Relaxed structures: InP/AlAs0.5Sb0.5 on InP(001)

Each layer is strained to the substrate's lattice, and an alloy is one quasirandom cell.

A superlattice of the two layers (Al24As14In24P24Sb10), relaxed in r2SCAN:
96
Lattice="8.3226 0 0 0 8.3226 0 0 0 35.4537" pbc="T T T"
In 0.001 4.153 0.614
In 8.3 0.009 0.651
In 4.184 0.063 0.717
In 4.158 4.089 0.681
P 2.064 0.013 2.143
P 2.062 4.145 2.137
P 6.258 4.146 2.137
P 6.26 0.015 2.184
In 2.06 2.08 3.647
In 2.079 6.24 3.616
In 6.243 6.23 3.629
In 6.262 2.093 3.66
P 4.158 2.084 5.114
P 0.003 6.238 5.114
P 4.158 6.239 5.108
P 0.003 2.084 5.152
In 0.002 4.17 6.617
In 4.16 4.162 6.603
In 0 8.313 6.612
In 4.161 8.321 6.598
P 2.084 4.164 8.092
P 6.239 4.164 8.094
P 2.084 8.32 8.091
P 6.239 8.32 8.093
In 2.081 2.082 9.573
In 6.241 2.08 9.579
In 2.082 6.24 9.577
In 6.241 6.242 9.582
P 0.004 2.084 11.063
P 4.158 2.084 11.064
P 0.004 6.239 11.064
P 4.158 6.238 11.061
In 0.014 0.001 12.543
In 4.149 8.32 12.538
In 0.001 4.161 12.557
In 4.16 4.164 12.552
P 2.084 4.166 14.048
P 6.239 4.166 14.04
P 2.085 8.318 14.046
P 6.24 8.319 13.997
In 2.093 2.082 15.527
In 6.228 2.058 15.488
In 2.081 6.241 15.545
In 6.244 6.266 15.506
P 4.18 2.068 17.033
P 8.303 2.065 16.989
P 4.182 6.258 17.035
P 8.305 6.256 17.031
Al 8.24 4.138 18.22
Al 4.171 0.001 18.313
Al 8.312 0.022 18.281
Al 4.253 4.164 18.254
As 2.064 0.023 19.672
As 6.257 0.014 19.676
As 6.262 4.143 19.69
Sb 2.07 4.152 19.737
Al 6.321 6.249 21.029
Al 6.252 2.067 21.094
Al 1.981 6.378 21.149
Al 2.077 1.958 21.21
As 4.202 2.026 22.534
As 8.288 2.042 22.537
As 8.274 6.287 22.547
Sb 4.19 6.273 22.599
Al 8.311 4.159 23.866
Al 8.219 0.011 23.983
Al 4.164 4.016 23.987
Al 4.282 0.124 24.107
Sb 2.05 0.041 25.541
As 6.292 0.055 25.53
Sb 2.036 4.112 25.535
Sb 6.278 4.129 25.542
Al 6.249 6.374 26.962
Al 6.354 1.969 27.087
Al 2.084 6.238 27.086
Al 1.948 2.074 27.212
Sb 4.193 2.045 28.631
As 8.268 2.032 28.645
Sb 4.211 6.286 28.637
Sb 8.283 6.272 28.634
Al 8.198 4.041 30.07
Al 8.312 0.103 30.192
Al 4.307 4.16 30.186
Al 4.164 0.011 30.306
As 2.038 0.05 31.627
As 6.279 0.035 31.637
Sb 2.051 4.133 31.577
As 6.295 4.12 31.642
Al 6.365 6.246 32.964
Al 1.942 6.343 33.026
Al 2.082 2.002 33.149
Al 6.25 2.068 33.086
Sb 4.17 6.255 34.425
As 4.181 2.058 34.472
As 8.311 2.063 34.473
As 8.299 6.261 34.479
